Relaxed structures from a DFT study of a free-standing (101) film of 8 cation layers cut from polar orthorhombic (Pca21) ZrO2; polar axis c, with 2 H2O taken up on each face per 37 Å² cell

They can include metastable forms, forms that only their symmetry keeps from distorting, and reference structures, such as a clean host or a free molecule. Many lattices were held, and may come from another functional. Learned potentials proposed many of the starting structures, and made any amorphous part.

A film (8 H, 36 O and 16 Zr atoms), relaxed in r2SCAN+rVV10:
60
Lattice="5.0622 0 0 0 7.3253 0 0 0 32.1" pbc="T T F"
H 1.35 0.524 7.008
H 0.25 4.381 7.225
H 1.105 5.665 7.541
O 1.086 4.655 7.616
O 1.001 7.299 7.71
H 3.898 2.833 8.668
O 4.634 2.881 9.285
O 2.506 5.73 9.636
Zr 1.383 0.16 9.736
O 2.223 2.118 9.659
Zr 1.178 4.129 9.874
O 0.055 5.887 10.052
O 0.228 0.98 11.249
Zr 3.647 2.156 11.234
O 2.487 3.973 11.447
O 2.665 0.199 11.459
Zr 3.691 5.668 11.489
O 5.021 3.849 11.712
O 2.712 2.119 13.117
O 4.786 6.4 13.085
Zr 1.314 0.332 13.182
O 2.365 5.64 13.314
Zr 1.362 3.748 13.393
O 0.252 2.001 13.843
O 0.236 4.514 14.93
O 2.367 0.279 14.954
Zr 3.705 5.771 14.992
O 2.646 3.712 15.136
Zr 3.727 1.881 15.212
O 4.808 0.077 15.677
O 4.796 2.626 16.799
O 2.659 5.699 16.758
Zr 1.341 3.87 16.862
O 2.397 1.824 16.983
Zr 1.324 7.324 17.061
O 0.25 5.51 17.564
O 2.41 3.803 18.598
O 0.275 0.745 18.67
Zr 3.704 1.982 18.697
O 2.67 7.239 18.794
Zr 3.734 5.409 18.91
O 4.794 3.598 19.441
O 2.626 1.843 20.448
Zr 1.375 0.04 20.518
O 4.707 6.228 20.546
O 2.309 5.389 20.624
Zr 1.293 3.528 20.888
O 0.254 1.661 21.379
O 2.403 0.001 22.345
O 0.258 4.356 22.335
Zr 3.678 5.426 22.337
O 2.8 3.494 22.362
Zr 3.67 1.618 22.524
O 4.704 7.095 23.338
H 0.61 7.088 23.362
O 3.84 2.299 24.455
O 3.425 4.892 24.531
H 3.583 3.894 24.61
H 4.105 5.343 25.041
H 4.319 1.763 25.092

A film (8 H, 36 O and 16 Zr atoms), relaxed in r2SCAN+rVV10:
60
Lattice="5.0622 0 0 0 7.3253 0 0 0 31.9" pbc="T T F"
H 1.643 4.217 7.013
H 1.157 1.652 7.513
O 1.648 3.63 7.771
O 0.887 0.799 7.887
H 4.16 2.606 8.633
H 3.253 5.859 8.626
O 2.611 5.9 9.342
O 4.413 3.031 9.46
Zr 1.203 0.213 9.738
Zr 1.248 3.984 9.71
O 0.129 5.709 9.86
O 2.004 2.069 10.17
O 4.64 0.586 10.925
Zr 3.666 2.29 11.439
O 2.472 4.267 11.42
Zr 3.823 5.849 11.386
O 2.226 7.21 11.637
O 4.998 3.868 11.71
O 2.443 2.221 13.113
O 4.828 6.158 13.114
Zr 1.25 3.887 13.319
Zr 1.273 0.259 13.418
O 4.984 1.87 13.423
O 2.287 5.608 13.71
O 4.979 4.086 14.889
O 2.563 0.44 14.997
Zr 3.829 2.083 15.143
Zr 3.774 5.747 15.113
O 2.476 3.63 15.309
O 0.027 0.044 15.364
O 0.009 2.242 16.788
O 2.571 5.861 16.789
Zr 1.315 0.157 16.973
Zr 1.336 3.841 17.01
O 2.554 1.797 17.151
O 0.072 5.48 17.199
O 2.757 3.934 18.454
O 0.137 0.375 18.66
Zr 3.824 1.982 18.743
Zr 3.875 5.602 18.823
O 2.673 7.295 18.959
O 0.129 3.561 19.055
O 2.56 2.158 20.404
Zr 1.39 0.054 20.552
O 4.993 5.845 20.579
O 2.434 5.337 20.655
Zr 1.144 3.709 20.848
O 0.115 1.619 21.058
O 2.762 0.137 22.085
Zr 3.637 2.044 22.349
O 4.822 3.853 22.304
Zr 3.522 5.437 22.415
O 2.368 3.591 22.599
O 0.168 6.557 23.321
H 1.065 6.244 23.706
H 4.937 0.061 23.803
O 4.153 1.44 24.222
O 2.464 5.771 24.169
H 2.262 4.945 24.623
H 3.567 1.067 24.887

A film (8 H, 36 O and 16 Zr atoms), relaxed in r2SCAN+rVV10:
60
Lattice="5.0622 0 0 0 7.3253 0 0 0 32" pbc="T T F"
H 0.821 0.547 7.005
H 1.105 5.429 7.506
O 1.37 4.55 7.83
O 0.721 7.31 7.776
H 4.231 2.203 8.586
H 3.313 6.374 8.58
O 4.865 2.261 9.31
O 3.086 6.823 9.401
Zr 1.141 0.403 9.707
O 2.282 2.118 9.729
Zr 1.218 3.942 9.687
O 0.467 5.797 10.236
O 2.991 4.315 10.679
Zr 3.64 2.269 11.272
Zr 3.737 6.066 11.372
O 4.965 0.649 11.474
O 2.435 0.372 11.622
O 0.338 3.435 11.609
O 4.956 5.801 13.049
O 2.888 2.819 13.064
O 2.423 5.593 13.202
Zr 1.155 0.17 13.287
Zr 1.113 3.942 13.425
O 0.392 1.959 13.924
O 2.948 0.461 14.413
Zr 3.658 5.815 14.92
Zr 3.654 2.262 15.038
O 4.918 4.125 15.138
O 2.389 3.96 15.295
O 0.425 6.897 15.256
O 4.921 1.966 16.705
O 2.957 6.354 16.744
O 2.388 1.801 16.863
Zr 1.124 3.664 16.963
Zr 1.127 0.11 17.08
O 0.418 5.465 17.589
O 2.923 3.967 18.078
Zr 3.645 1.983 18.576
Zr 3.687 5.756 18.713
O 4.956 0.333 18.799
O 0.357 3.107 18.936
O 2.425 0.124 18.951
O 2.869 2.489 20.392
O 4.968 5.555 20.378
O 2.436 5.277 20.528
Zr 1.207 7.185 20.629
Zr 1.11 3.658 20.728
O 0.462 1.611 21.325
O 3 0.128 21.765
Zr 3.75 1.983 22.313
O 4.814 3.809 22.27
Zr 3.674 5.525 22.295
O 0.557 6.429 22.6
O 2.336 3.666 22.69
H 1.701 3.722 23.413
H 0.783 6.879 23.421
O 3.897 1.38 24.172
O 3.257 5.942 24.227
H 3.634 0.501 24.497
H 3.358 5.376 24.995
